Relaxed structures from a DFT study of these cases:
- (2,4-dimethylpentadienyl)(ethylcyclopentadienyl)ruthenium adsorbed on amorphous TiO2 with 4.1 OH per nm²
- the reaction O-H* + Ru(EtCp)(dmpd) → O-Ru(EtCp)* + Hdmpd (Ru(EtCp)(dmpd) = (2,4-dimethylpentadienyl)(ethylcyclopentadienyl)ruthenium) on amorphous TiO2 with 4.1 OH per nm²
- the reaction O-H* + Ru(EtCp)(dmpd) → O-Ru(dmpd)* + EtCpH (Ru(EtCp)(dmpd) = (2,4-dimethylpentadienyl)(ethylcyclopentadienyl)ruthenium) on amorphous TiO2 with 4.1 OH per nm²

They can include metastable forms and reference structures, such as a clean host or a free molecule. Learned potentials proposed many of the starting structures, and made any amorphous part.

A slab (C7H14O75RuTi36), relaxed in r2SCAN+rVV10 with the first 47 atoms held:
133
Lattice="13 0 0 -6.5 11.2583 0 0 0 32.5" pbc="T T F"
O 7.145 3.862 6
O -3.152 5.491 6.403
O 4.19 3.112 6.476
O 3.922 0.177 6.751
Ti 8.773 4.061 6.781
O -2.293 8.465 6.923
O 9.6 2.466 7.042
Ti 5.65 3.967 7.07
Ti -2.344 6.75 7.476
Ti 3.905 1.723 7.724
O 5.365 5.664 7.66
Ti -2.189 10.043 7.885
O -0.652 6.258 7.987
Ti 9.406 1.253 8.396
O 8.118 4.448 8.43
O 4.618 8.38 8.356
O 4.009 11.092 8.418
O 5.609 2.754 8.466
O 7.615 0.843 8.588
O 2.293 1.978 8.579
O -0.467 9.516 8.633
O -3.709 9.711 8.83
Ti 5.281 6.845 9.042
O 4.681 0.531 9.054
O -3.212 6.684 9.059
O 7.301 7.459 9.077
O 1.489 4.777 9.332
O 6.505 10.214 9.358
Ti 4.756 9.804 9.48
Ti 6.247 1.338 9.596
Ti 8.244 5.801 9.605
Ti 0.102 5.889 9.558
Ti -5.104 9.102 9.731
O 9.808 2.031 9.946
O 3.756 6.204 9.909
Ti 1.299 1.832 10.098
Ti 0.307 9.35 10.187
O 2.165 9.78 10.227
O -0.526 1.768 10.281
O 6.402 5.481 10.282
O 0.693 7.411 10.531
Ti 2.87 4.807 10.566
O -1.097 5.112 10.661
O 4.293 3.589 10.766
O 5.373 8.192 10.752
O -0.17 11.157 10.923
O 1.778 0.325 10.963
O 6.774 2.566 11.072
Ti 10.988 1.424 11.199
O 8.911 5.038 11.154
O -1.409 8.986 11.223
O 1.805 3.081 11.345
O 4.385 10.729 11.273
Ti 5.808 4.259 11.442
O -4.393 8.772 11.437
Ti -2.448 4.954 11.847
Ti 2.663 10.109 11.955
O 1.97 5.511 12.102
O 8.767 0.715 12.152
O 10.694 3.054 12.166
Ti 1.498 7.29 12.303
Ti -2.815 8.571 12.326
O 4.69 5.589 12.372
Ti 5.067 7.512 12.363
O 3.123 8.136 12.368
O 0.927 9.35 12.412
O -2.446 6.759 12.536
Ti -0.771 10.407 12.608
Ti 2.136 0.08 12.728
Ti 7.444 1.812 12.667
O -2.706 10.639 12.708
O 6.788 7 12.995
O 11.909 1.181 13.099
Ti 1.869 3.396 13.214
O 6.351 3.895 13.312
O 6.277 0.698 13.493
O 5.437 8.996 13.465
O 2.151 1.647 13.581
O -5.597 10.349 13.643
O -2.2 4.753 13.815
O 0.456 6.866 13.808
O -1.224 9.075 13.829
Ti -1.473 2.997 13.899
H 0.214 5.934 13.934
Ti 5.395 10.808 13.937
O 0.256 3.649 13.962
Ti 7.322 8.375 14.009
O 3.455 10.522 14.042
O -3.793 8.178 14.062
O 8.335 2.523 14.16
O 3.269 4.011 14.224
Ti 4.788 4.95 14.189
Ti -2.916 6.457 14.455
O 4.389 6.677 14.685
H 7.106 0.302 14.903
Ti 7.509 4.145 15.039
O 8.529 5.601 14.998
Ti -0.406 8.342 15.299
O 1.479 8.766 15.288
O 10.734 2.37 15.383
O -1.674 6.916 15.602
Ti 2.7 9.967 15.638
O 7.709 0.25 15.683
H 3.528 1.394 15.703
O 5.898 4.648 15.681
O 6.735 8.14 15.703
O 5.759 11.111 15.691
Ti 9.024 1.826 15.826
H 6.232 10.4 16.148
Ti 5.042 7.542 16.164
H 1.211 1.959 16.405
O 8.2 3.207 16.545
O 3.994 8.962 16.468
O -0.709 9.53 16.504
H 2.801 0.048 16.568
C 3.167 1.073 16.685
O 9.751 0.307 16.858
H 10.721 0.299 16.917
H 5.477 2.876 16.962
C 2.029 1.997 17.126
H 2.374 3.031 17.198
Ru 6.092 0.073 17.261
H 5.431 5.634 17.545
C 4.313 1.078 17.64
C 5.389 2.045 17.646
O 5.051 6.518 17.645
H 1.638 1.703 18.102
C 4.572 0.143 18.701
C 6.315 1.692 18.662
H 7.235 2.208 18.887
H -2.53 10.539 18.946
C 5.828 0.497 19.296
H -0.172 11.214 20.085

A slab (C7H14O75RuTi36), relaxed in r2SCAN+rVV10 with the first 47 atoms held:
133
Lattice="13 0 0 -6.5 11.2583 0 0 0 32.5" pbc="T T F"
O 7.145 3.862 6
O -3.152 5.491 6.403
O 4.19 3.112 6.476
O 3.922 0.177 6.751
Ti 8.773 4.061 6.781
O -2.293 8.465 6.923
O 9.6 2.466 7.042
Ti 5.65 3.967 7.07
Ti -2.344 6.75 7.476
Ti 3.905 1.723 7.724
O 5.365 5.664 7.66
Ti -2.189 10.043 7.885
O -0.652 6.258 7.987
Ti 9.406 1.253 8.396
O 8.118 4.448 8.43
O 4.618 8.38 8.356
O 4.009 11.092 8.418
O 5.609 2.754 8.466
O 7.615 0.843 8.588
O 2.293 1.978 8.579
O -0.467 9.516 8.633
O -3.709 9.711 8.83
Ti 5.281 6.845 9.042
O 4.681 0.531 9.054
O -3.212 6.684 9.059
O 7.301 7.459 9.077
O 1.489 4.777 9.332
O 6.505 10.214 9.358
Ti 4.756 9.804 9.48
Ti 6.247 1.338 9.596
Ti 8.244 5.801 9.605
Ti 0.102 5.889 9.558
Ti -5.104 9.102 9.731
O 9.808 2.031 9.946
O 3.756 6.204 9.909
Ti 1.299 1.832 10.098
Ti 0.307 9.35 10.187
O 2.165 9.78 10.227
O -0.526 1.768 10.281
O 6.402 5.481 10.282
O 0.693 7.411 10.531
Ti 2.87 4.807 10.566
O -1.097 5.112 10.661
O 4.293 3.589 10.766
O 5.373 8.192 10.752
O -0.17 11.157 10.923
O 1.778 0.325 10.963
O 6.773 2.566 11.073
Ti 10.988 1.425 11.2
O 8.912 5.038 11.154
O -1.409 8.986 11.219
O 1.806 3.078 11.347
O 4.387 10.727 11.278
Ti 5.808 4.259 11.443
O -4.392 8.767 11.434
Ti -2.448 4.955 11.848
Ti 2.662 10.107 11.956
O 8.766 0.715 12.149
O 1.969 5.511 12.1
O 10.694 3.056 12.165
Ti 1.496 7.288 12.303
Ti -2.815 8.57 12.323
O 4.691 5.584 12.377
Ti 5.066 7.506 12.36
O 3.122 8.132 12.368
O 0.926 9.35 12.413
O -2.447 6.759 12.538
Ti -0.772 10.409 12.604
Ti 2.136 0.083 12.728
Ti 7.445 1.812 12.666
O -2.707 10.637 12.705
O 6.791 7 12.991
O 11.903 1.184 13.096
Ti 1.87 3.389 13.216
O 6.357 3.895 13.312
O 6.277 0.697 13.492
O 5.426 8.983 13.472
O 2.156 1.643 13.594
O -5.612 10.346 13.616
O -2.204 4.753 13.819
O 0.453 6.87 13.809
O -1.228 9.071 13.821
Ti -1.473 2.998 13.898
H 0.214 5.938 13.939
Ti 5.386 10.801 13.921
O 0.255 3.649 13.96
Ti 7.321 8.377 14.004
O 3.447 10.514 14.036
O -3.795 8.18 14.06
O 8.338 2.521 14.16
O 3.267 4.012 14.222
Ti 4.794 4.937 14.196
Ti -2.922 6.459 14.456
O 4.402 6.663 14.699
H 7.109 0.296 14.894
Ti 7.513 4.138 15.042
O 8.522 5.605 14.999
Ti -0.412 8.351 15.297
O 1.474 8.762 15.3
O 10.74 2.367 15.383
O -1.682 6.928 15.605
Ti 2.701 9.962 15.638
O 7.715 0.248 15.672
O 5.896 4.608 15.691
O 6.739 8.147 15.701
O 5.743 11.097 15.676
Ti 9.032 1.823 15.824
H 1.785 0.179 15.941
H -3.141 10.62 16.027
H 3.554 1.881 16.136
H 6.219 10.387 16.135
Ti 5.051 7.546 16.166
O 8.219 3.208 16.545
O 3.992 8.957 16.472
O -0.719 9.563 16.48
C -3.856 11.234 16.581
O 9.755 0.302 16.855
H 10.726 0.29 16.905
C 3.279 1.292 17.017
Ru 6.177 0.062 17.296
H 5.716 2.909 17.251
H -4.201 10.647 17.435
H 5.451 5.633 17.531
H 2.543 1.896 17.564
O 5.077 6.518 17.645
C 4.488 1.139 17.879
C 5.621 2.037 17.88
C 4.76 0.104 18.841
C 6.59 1.548 18.793
H 7.556 1.987 18.992
H -2.372 10.517 19.066
C 6.072 0.336 19.367
H 0.089 10.963 20.076

A slab (C7H16O75RuTi36), relaxed in r2SCAN+rVV10 with the first 47 atoms held:
135
Lattice="13 0 0 -6.5 11.2583 0 0 0 32.5" pbc="T T F"
O 7.145 3.862 6
O -3.152 5.491 6.403
O 4.19 3.112 6.476
O 3.922 0.177 6.751
Ti 8.773 4.061 6.781
O -2.293 8.465 6.923
O 9.6 2.466 7.042
Ti 5.65 3.967 7.07
Ti -2.344 6.75 7.476
Ti 3.905 1.723 7.724
O 5.365 5.664 7.66
Ti -2.189 10.043 7.885
O -0.652 6.258 7.987
Ti 9.406 1.253 8.396
O 8.118 4.448 8.43
O 4.618 8.38 8.356
O 4.009 11.092 8.418
O 5.609 2.754 8.466
O 7.615 0.843 8.588
O 2.293 1.978 8.579
O -0.467 9.516 8.633
O -3.709 9.711 8.83
Ti 5.281 6.845 9.042
O 4.681 0.531 9.054
O -3.212 6.684 9.059
O 7.301 7.459 9.077
O 1.489 4.777 9.332
O 6.505 10.214 9.358
Ti 4.756 9.804 9.48
Ti 6.247 1.338 9.596
Ti 8.244 5.801 9.605
Ti 0.102 5.889 9.558
Ti -5.104 9.102 9.731
O 9.808 2.031 9.946
O 3.756 6.204 9.909
Ti 1.299 1.832 10.098
Ti 0.307 9.35 10.187
O 2.165 9.78 10.227
O -0.526 1.768 10.281
O 6.402 5.481 10.282
O 0.693 7.411 10.531
Ti 2.87 4.807 10.566
O -1.097 5.112 10.661
O 4.293 3.589 10.766
O 5.373 8.192 10.752
O -0.17 11.157 10.923
O 1.778 0.325 10.963
O 6.77 2.56 11.08
Ti 10.988 1.424 11.199
O 8.907 5.031 11.151
O -1.413 8.988 11.207
O 1.807 3.078 11.348
O 4.385 10.727 11.276
Ti 5.809 4.258 11.443
O -4.395 8.776 11.436
Ti -2.451 4.952 11.843
Ti 2.664 10.107 11.954
O 1.969 5.514 12.099
O 8.766 0.712 12.151
O 10.697 3.054 12.162
Ti 1.497 7.289 12.304
Ti -2.809 8.57 12.318
O 4.694 5.588 12.372
Ti 5.068 7.51 12.362
O 3.122 8.136 12.372
O 0.925 9.35 12.412
O -2.458 6.756 12.529
Ti -0.768 10.411 12.604
Ti 2.14 0.085 12.728
Ti 7.443 1.802 12.674
O -2.702 10.645 12.704
O 6.788 7.004 12.994
O 11.91 1.182 13.095
Ti 1.877 3.388 13.216
O 6.351 3.895 13.317
O 6.284 0.684 13.512
O 5.432 9 13.462
O 2.167 1.644 13.599
O -5.598 10.352 13.636
O -2.202 4.753 13.809
O 0.472 6.882 13.824
O -1.241 9.047 13.79
Ti -1.46 3.004 13.891
Ti 5.391 10.808 13.933
O 0.265 3.658 13.957
H 0.236 5.95 13.96
Ti 7.323 8.383 14.005
O -3.798 8.175 14.059
O 3.448 10.524 14.054
O 8.344 2.521 14.157
O 3.267 4.029 14.219
Ti 4.794 4.951 14.192
Ti -2.93 6.452 14.449
O 4.403 6.681 14.686
H 7.101 0.314 15.007
Ti 7.5 4.133 15.045
O 8.518 5.592 15
Ti -0.439 8.361 15.288
O 1.428 8.812 15.341
O 10.762 2.385 15.38
O -1.684 6.917 15.592
O 5.886 4.614 15.694
O 6.731 8.162 15.7
Ti 2.686 9.993 15.655
O 5.769 11.106 15.687
O 7.735 0.283 15.757
Ti 9.053 1.835 15.816
H 6.268 10.404 16.131
Ti 5.038 7.566 16.159
H 3.231 1.57 16.263
O -0.845 9.574 16.448
O 8.208 3.199 16.544
O 3.967 8.966 16.48
H 4.262 2.966 16.628
O 9.81 0.323 16.843
H 10.784 0.303 16.849
C 3.654 2.176 17.067
Ru -0.585 11.245 17.404
H 5.438 5.631 17.455
H 2.812 2.643 17.59
O 5.064 6.51 17.618
H -3.233 10.832 17.68
C 4.441 1.329 18.024
H 5.952 2.848 18.22
C -2.44 11.232 18.31
C 5.672 1.848 18.54
H 8.146 2.672 18.9
H 8.85 1.047 19.048
C 6.704 1.071 19.118
H -2.467 10.852 19.325
C 0.026 10.911 19.334
C 8.041 1.7 19.378
H 0.964 10.361 19.43
H -0.748 10.52 19.986
H 8.156 1.831 20.458

A slab (C7H16O75RuTi36), relaxed in r2SCAN+rVV10 with the first 47 atoms held:
135
Lattice="13 0 0 -6.5 11.2583 0 0 0 32.5" pbc="T T F"
O 7.145 3.862 6
O -3.152 5.491 6.403
O 4.19 3.112 6.476
O 3.922 0.177 6.751
Ti 8.773 4.061 6.781
O -2.293 8.465 6.923
O 9.6 2.466 7.042
Ti 5.65 3.967 7.07
Ti -2.344 6.75 7.476
Ti 3.905 1.723 7.724
O 5.365 5.664 7.66
Ti -2.189 10.043 7.885
O -0.652 6.258 7.987
Ti 9.406 1.253 8.396
O 8.118 4.448 8.43
O 4.618 8.38 8.356
O 4.009 11.092 8.418
O 5.609 2.754 8.466
O 7.615 0.843 8.588
O 2.293 1.978 8.579
O -0.467 9.516 8.633
O -3.709 9.711 8.83
Ti 5.281 6.845 9.042
O 4.681 0.531 9.054
O -3.212 6.684 9.059
O 7.301 7.459 9.077
O 1.489 4.777 9.332
O 6.505 10.214 9.358
Ti 4.756 9.804 9.48
Ti 6.247 1.338 9.596
Ti 8.244 5.801 9.605
Ti 0.102 5.889 9.558
Ti -5.104 9.102 9.731
O 9.808 2.031 9.946
O 3.756 6.204 9.909
Ti 1.299 1.832 10.098
Ti 0.307 9.35 10.187
O 2.165 9.78 10.227
O -0.526 1.768 10.281
O 6.402 5.481 10.282
O 0.693 7.411 10.531
Ti 2.87 4.807 10.566
O -1.097 5.112 10.661
O 4.293 3.589 10.766
O 5.373 8.192 10.752
O -0.17 11.157 10.923
O 1.778 0.325 10.963
O 6.77 2.56 11.081
Ti 10.988 1.424 11.199
O 8.907 5.031 11.151
O -1.413 8.987 11.206
O 1.807 3.078 11.348
O 4.385 10.727 11.276
Ti 5.809 4.258 11.443
O -4.395 8.777 11.436
Ti -2.451 4.952 11.843
Ti 2.664 10.105 11.954
O 1.969 5.514 12.099
O 8.767 0.712 12.151
O 10.697 3.054 12.162
Ti 1.497 7.289 12.303
Ti -2.808 8.57 12.318
O 4.693 5.588 12.372
Ti 5.069 7.51 12.362
O 3.122 8.136 12.371
O 0.925 9.35 12.412
O -2.458 6.756 12.528
Ti -0.768 10.412 12.604
Ti 2.14 0.085 12.728
Ti 7.445 1.801 12.674
O -2.702 10.646 12.704
O 6.788 7.004 12.994
O 11.909 1.182 13.095
Ti 1.877 3.388 13.216
O 6.351 3.896 13.317
O 6.286 0.684 13.512
O 5.432 9 13.461
O 2.167 1.644 13.599
O -5.598 10.352 13.637
O -2.202 4.754 13.809
O 0.471 6.882 13.824
O -1.241 9.047 13.789
Ti -1.46 3.004 13.891
Ti 5.391 10.808 13.933
O 0.265 3.658 13.957
H 0.237 5.949 13.96
Ti 7.324 8.383 14.004
O -3.798 8.175 14.06
O 3.448 10.524 14.054
O 8.345 2.522 14.156
O 3.267 4.028 14.219
Ti 4.794 4.95 14.193
Ti -2.93 6.453 14.449
O 4.404 6.681 14.687
H 7.102 0.315 15.007
Ti 7.5 4.133 15.045
O 8.518 5.593 15
Ti -0.439 8.361 15.287
O 1.428 8.811 15.342
O 10.762 2.386 15.381
O -1.685 6.919 15.592
O 5.886 4.612 15.695
O 6.731 8.163 15.7
Ti 2.687 9.993 15.655
O 5.769 11.106 15.686
O 7.736 0.284 15.756
Ti 9.053 1.836 15.816
H 6.266 10.402 16.131
Ti 5.038 7.566 16.159
H 3.225 1.553 16.281
O -0.844 9.577 16.445
O 8.209 3.199 16.543
O 3.967 8.966 16.48
H 4.26 2.95 16.63
O 9.811 0.323 16.842
H 10.785 0.302 16.847
C 3.654 2.163 17.079
Ru -0.577 11.245 17.404
H 5.44 5.63 17.452
H 2.817 2.635 17.604
O 5.065 6.509 17.618
H -3.222 10.819 17.701
C 4.447 1.321 18.035
H 5.95 2.849 18.231
C -2.426 11.224 18.324
C 5.678 1.845 18.547
H 8.144 2.688 18.905
H 8.862 1.068 19.035
C 6.716 1.074 19.117
H -2.442 10.844 19.34
C 0.052 10.91 19.327
C 8.049 1.712 19.375
H 0.995 10.369 19.412
H -0.713 10.509 19.984
H 8.171 1.834 20.456

A slab (C7H14O75RuTi36), relaxed in r2SCAN+rVV10 with the first 47 atoms held:
133
Lattice="13 0 0 -6.5 11.2583 0 0 0 32.5" pbc="T T F"
O 7.145 3.862 6
O -3.152 5.491 6.403
O 4.19 3.112 6.476
O 3.922 0.177 6.751
Ti 8.773 4.061 6.781
O -2.293 8.465 6.923
O 9.6 2.466 7.042
Ti 5.65 3.967 7.07
Ti -2.344 6.75 7.476
Ti 3.905 1.723 7.724
O 5.365 5.664 7.66
Ti -2.189 10.043 7.885
O -0.652 6.258 7.987
Ti 9.406 1.253 8.396
O 8.118 4.448 8.43
O 4.618 8.38 8.356
O 4.009 11.092 8.418
O 5.609 2.754 8.466
O 7.615 0.843 8.588
O 2.293 1.978 8.579
O -0.467 9.516 8.633
O -3.709 9.711 8.83
Ti 5.281 6.845 9.042
O 4.681 0.531 9.054
O -3.212 6.684 9.059
O 7.301 7.459 9.077
O 1.489 4.777 9.332
O 6.505 10.214 9.358
Ti 4.756 9.804 9.48
Ti 6.247 1.338 9.596
Ti 8.244 5.801 9.605
Ti 0.101 5.889 9.558
Ti -5.105 9.102 9.731
O 9.809 2.031 9.945
O 3.756 6.204 9.909
Ti 1.299 1.832 10.098
Ti 0.307 9.35 10.187
O 2.165 9.78 10.227
O -0.526 1.768 10.281
O 6.402 5.481 10.282
O 0.693 7.411 10.531
Ti 2.87 4.807 10.566
O -1.097 5.112 10.661
O 4.293 3.589 10.766
O 5.373 8.192 10.752
O -0.17 11.157 10.923
O 1.778 0.325 10.963
O 6.776 2.577 11.071
Ti 10.994 1.439 11.204
O 8.896 5.056 11.16
O 1.8 3.09 11.332
O -1.371 8.98 11.308
O 4.387 10.735 11.277
Ti 5.805 4.263 11.451
O -4.443 8.749 11.459
Ti -2.454 4.953 11.832
Ti 2.661 10.151 11.961
O 1.958 5.5 12.114
O 8.756 0.731 12.15
O 10.67 3.07 12.151
Ti 1.523 7.306 12.292
Ti -2.86 8.573 12.308
O 4.678 5.573 12.386
Ti 5.09 7.489 12.355
O 3.136 8.107 12.355
O 0.937 9.338 12.43
O -2.422 6.772 12.515
Ti -0.736 10.411 12.646
Ti 2.187 0.135 12.737
Ti 7.445 1.86 12.682
O -2.692 10.588 12.736
O 6.817 6.941 12.98
O 11.93 1.247 13.062
Ti 1.892 3.471 13.202
O 6.352 3.891 13.321
O 5.532 8.976 13.383
O 6.247 0.763 13.461
O 2.255 1.712 13.544
O -5.513 10.395 13.714
O -2.188 4.764 13.781
Ti -1.435 2.994 13.873
O 0.523 6.904 13.873
Ti 7.364 8.374 13.908
O 3.431 10.431 13.944
Ti 5.359 10.812 13.871
O 0.286 3.679 13.962
H 0.241 5.978 13.962
O -3.73 8.185 14.033
O 8.384 2.587 14.143
O -1.085 9.265 14.092
Ti 4.808 4.967 14.219
O 3.25 4.094 14.262
Ti -2.904 6.43 14.418
O 4.492 6.72 14.707
H 7.116 0.342 14.988
O 8.536 5.622 15.006
Ti 7.52 4.147 15.061
Ti -0.315 8.241 15.34
O 10.788 2.442 15.38
O 1.458 8.849 15.382
O -1.613 6.861 15.534
O 5.572 11.043 15.546
O 7.87 0.316 15.605
H 3.389 0.747 15.629
Ti 2.747 10.039 15.615
O 5.901 4.609 15.703
O 6.813 8.318 15.655
Ti 9.082 1.865 15.809
Ru -5.484 10.44 15.996
Ti 5.117 7.664 16.152
C 2.779 0.29 16.396
O 3.953 8.962 16.498
O 8.204 3.204 16.551
H -2.78 9.536 16.658
O 9.845 0.347 16.824
H 10.821 0.3 16.791
H 1.269 1.899 16.829
C -3.552 10.235 16.928
C 1.643 0.903 17.018
O -0.696 8.961 16.974
H 8.53 7.302 17.144
H 5.603 5.721 17.43
H -0.182 9.663 17.382
O 5.274 6.618 17.605
C -4.593 10.01 17.888
C -5.397 11.198 17.947
C -4.105 7.535 18.144
H -3.025 7.679 18.091
H 0.232 0.073 18.573
C -4.805 8.771 18.696
H 8.699 6.672 18.782
H 7.12 8.588 18.798
H -4.44 8.979 19.71

A slab (C7H14O75RuTi36), relaxed in r2SCAN+rVV10 with the first 47 atoms held:
133
Lattice="13 0 0 -6.5 11.2583 0 0 0 32.5" pbc="T T F"
O 7.145 3.862 6
O -3.152 5.491 6.403
O 4.19 3.112 6.476
O 3.922 0.177 6.751
Ti 8.773 4.061 6.781
O -2.293 8.465 6.923
O 9.6 2.466 7.042
Ti 5.65 3.967 7.069
Ti -2.344 6.75 7.476
Ti 3.905 1.723 7.724
O 5.365 5.664 7.66
Ti -2.189 10.043 7.885
O -0.652 6.258 7.987
Ti 9.406 1.253 8.396
O 8.118 4.448 8.43
O 4.618 8.38 8.356
O 4.009 11.092 8.418
O 5.609 2.754 8.466
O 7.615 0.843 8.588
O 2.293 1.978 8.579
O -0.467 9.516 8.633
O -3.709 9.711 8.83
Ti 5.281 6.845 9.042
O 4.681 0.531 9.054
O -3.212 6.684 9.059
O 7.301 7.459 9.077
O 1.489 4.777 9.332
O 6.505 10.214 9.358
Ti 4.756 9.804 9.48
Ti 6.247 1.338 9.596
Ti 8.244 5.801 9.605
Ti 0.102 5.889 9.558
Ti -5.104 9.102 9.731
O 9.808 2.031 9.945
O 3.756 6.204 9.909
Ti 1.299 1.832 10.098
Ti 0.307 9.35 10.187
O 2.165 9.78 10.227
O -0.526 1.768 10.281
O 6.402 5.481 10.282
O 0.693 7.411 10.531
Ti 2.87 4.807 10.566
O -1.097 5.112 10.661
O 4.293 3.589 10.766
O 5.373 8.192 10.752
O -0.17 11.157 10.923
O 1.778 0.325 10.963
O 6.773 2.575 11.074
Ti 10.993 1.44 11.204
O 8.894 5.054 11.159
O 1.802 3.089 11.331
O -1.382 8.984 11.286
O 4.386 10.736 11.279
Ti 5.805 4.263 11.451
O -4.429 8.766 11.463
Ti -2.456 4.956 11.832
Ti 2.661 10.149 11.961
O 8.753 0.732 12.148
O 10.67 3.072 12.149
O 1.957 5.5 12.112
Ti 1.521 7.303 12.292
Ti -2.844 8.58 12.323
O 4.676 5.571 12.386
Ti 5.089 7.489 12.354
O 3.132 8.108 12.354
O 0.932 9.341 12.426
O -2.427 6.772 12.519
Ti -0.739 10.418 12.631
Ti 2.178 0.13 12.737
Ti 7.446 1.857 12.685
O -2.69 10.612 12.731
O 6.814 6.945 12.978
O 11.924 1.247 13.066
Ti 1.884 3.467 13.201
O 6.346 3.888 13.324
O 5.523 8.976 13.384
O 6.253 0.75 13.469
O 2.233 1.708 13.546
O -5.521 10.395 13.728
O -2.203 4.761 13.781
Ti -1.442 2.996 13.874
O 0.525 6.891 13.872
Ti 7.357 8.376 13.914
O 3.418 10.431 13.941
Ti 5.351 10.81 13.87
O 0.277 3.687 13.958
H 0.252 5.964 13.965
O -3.745 8.177 14.043
O -1.14 9.194 14.016
O 8.38 2.585 14.146
Ti 4.802 4.963 14.218
O 3.246 4.086 14.258
Ti -2.914 6.427 14.421
O 4.482 6.717 14.705
H 7.11 0.353 14.986
O 8.527 5.619 15.007
Ti 7.512 4.144 15.063
Ti -0.344 8.239 15.306
O 10.784 2.443 15.383
O 1.423 8.868 15.357
O -1.615 6.849 15.536
O 5.542 11.036 15.549
O 7.858 0.323 15.611
Ti 2.725 10.041 15.609
H 3.265 0.865 15.71
O 5.893 4.609 15.704
O 6.794 8.317 15.661
Ti 9.078 1.866 15.814
Ru -5.524 10.433 16.024
Ti 5.095 7.663 16.151
C 2.682 0.357 16.466
O 3.918 8.951 16.494
O 8.198 3.204 16.554
H -2.776 9.644 16.673
O 9.832 0.344 16.826
H 10.808 0.291 16.788
H 1.092 1.872 16.935
O -0.744 9.02 16.91
C -3.585 10.295 16.959
C 1.518 0.893 17.102
H 8.574 7.308 17.078
H -0.22 9.725 17.3
H 5.583 5.719 17.425
O 5.251 6.613 17.602
C -4.616 9.989 17.905
H -2.97 7.708 18
C -5.481 11.134 17.995
C -4.043 7.525 18.075
H -6.356 11.206 18.625
H 8.806 6.638 18.691
C -4.773 8.72 18.677
H 7.161 8.498 18.789
H -4.397 8.909 19.69

A slab (C14H26O75RuTi36), relaxed in r2SCAN+rVV10 with the first 47 atoms held:
152
Lattice="13 0 0 -6.5 11.2583 0 0 0 32.5" pbc="T T F"
O 7.145 3.862 6
O -3.152 5.491 6.403
O 4.19 3.112 6.476
O 3.922 0.177 6.751
Ti 8.773 4.061 6.781
O -2.293 8.465 6.923
O 9.6 2.466 7.042
Ti 5.65 3.967 7.07
Ti -2.344 6.75 7.476
Ti 3.905 1.723 7.724
O 5.365 5.664 7.66
Ti -2.189 10.043 7.885
O -0.652 6.258 7.987
Ti 9.406 1.253 8.396
O 8.118 4.448 8.43
O 4.618 8.38 8.356
O 4.009 11.092 8.418
O 5.609 2.754 8.466
O 7.615 0.843 8.588
O 2.293 1.978 8.579
O -0.467 9.516 8.633
O -3.709 9.711 8.83
Ti 5.281 6.845 9.042
O 4.681 0.531 9.054
O -3.212 6.684 9.059
O 7.301 7.459 9.077
O 1.489 4.777 9.332
O 6.505 10.214 9.358
Ti 4.756 9.804 9.48
Ti 6.247 1.338 9.596
Ti 8.244 5.801 9.605
Ti 0.102 5.889 9.558
Ti -5.104 9.102 9.731
O 9.808 2.031 9.946
O 3.756 6.204 9.909
Ti 1.299 1.832 10.098
Ti 0.307 9.35 10.187
O 2.165 9.78 10.227
O -0.526 1.768 10.281
O 6.402 5.481 10.282
O 0.693 7.411 10.531
Ti 2.87 4.807 10.566
O -1.097 5.112 10.661
O 4.293 3.589 10.766
O 5.373 8.192 10.752
O -0.17 11.157 10.923
O 1.778 0.325 10.963
O 6.781 2.566 11.074
Ti 10.989 1.421 11.198
O 8.901 5.037 11.154
O 1.8 3.091 11.329
O -1.388 8.986 11.271
O 4.385 10.723 11.268
Ti 5.81 4.259 11.443
O -4.389 8.776 11.437
Ti -2.454 4.955 11.836
Ti 2.67 10.123 11.957
O 10.702 3.055 12.145
O 1.962 5.514 12.107
O 8.769 0.714 12.169
Ti 1.506 7.296 12.3
Ti -2.832 8.582 12.336
O 4.691 5.59 12.364
Ti 5.075 7.512 12.367
O 3.123 8.136 12.365
O 0.931 9.358 12.429
O -2.452 6.768 12.526
Ti -0.752 10.428 12.621
Ti 2.138 0.071 12.728
Ti 7.454 1.839 12.682
O -2.698 10.622 12.732
O 6.803 6.98 12.968
O 11.918 1.181 13.093
Ti 1.862 3.404 13.194
O 6.349 3.894 13.314
O 6.253 0.743 13.473
O 2.116 1.648 13.546
O 5.459 8.965 13.497
O -5.588 10.337 13.65
O -2.199 4.757 13.783
O 0.479 6.899 13.841
Ti -1.452 3.002 13.872
O -1.182 9.139 13.943
O 0.265 3.677 13.973
H 0.243 5.966 13.973
Ti 7.308 8.335 14.02
O 3.507 10.499 14.048
Ti 5.443 10.815 13.968
O 8.379 2.589 14.134
O -3.781 8.178 14.069
O 3.279 3.984 14.185
Ti 4.786 4.946 14.184
Ti -2.923 6.439 14.433
O 4.339 6.664 14.672
H 7.066 0.347 15.05
O 8.54 5.589 15.009
Ti 7.495 4.144 15.058
Ti -0.396 8.306 15.322
O 10.776 2.441 15.376
O 1.399 8.84 15.377
O 7.854 0.326 15.622
O -1.637 6.869 15.554
Ti 2.699 10.028 15.641
H 3.319 1.585 15.686
O 5.874 4.646 15.683
O 6.734 7.968 15.678
H -3.563 11.075 15.737
O 5.83 11.186 15.677
Ti 9.064 1.858 15.798
Ti 5.004 7.546 16.141
H 0.168 0.04 16.192
C 3.157 0.71 16.309
H 2.442 3.719 16.343
O 3.975 8.986 16.442
O 8.165 3.18 16.544
H 1.842 6.103 16.502
H 0.365 5.123 16.572
H -4.557 9.778 16.575
H -0.223 2.437 16.678
O 9.864 0.342 16.802
H 10.839 0.301 16.761
O -0.864 9.248 16.782
C 1.291 5.369 17.099
H -1.727 9.502 17.132
H 4.841 2.586 17.155
C 2.143 4.115 17.315
H 5.989 1.27 17.372
C 3.95 0.662 17.492
H 5.377 5.643 17.487
C 0.275 2.317 17.627
O 4.953 6.505 17.615
C -4.911 10.042 17.564
C 5.035 1.676 17.724
H 3.063 4.385 17.842
H 7.153 9.547 17.813
H 1.022 5.835 18.049
Ru 1.873 0.886 18.059
C 1.424 3.053 18.081
C -2.837 10.999 18.549
H 12.003 0.792 18.675
C -0.158 1.472 18.696
C -3.997 10.171 18.654
H 5.149 1.934 18.778
C 1.681 2.642 19.424
H -2.247 11.116 19.454
C 0.709 1.673 19.804
H 2.488 3.009 20.042
H -3.9 8.511 19.999
C -4.295 9.532 19.981
H -5.373 9.461 20.136
H 0.65 1.165 20.754
H -3.855 10.082 20.814
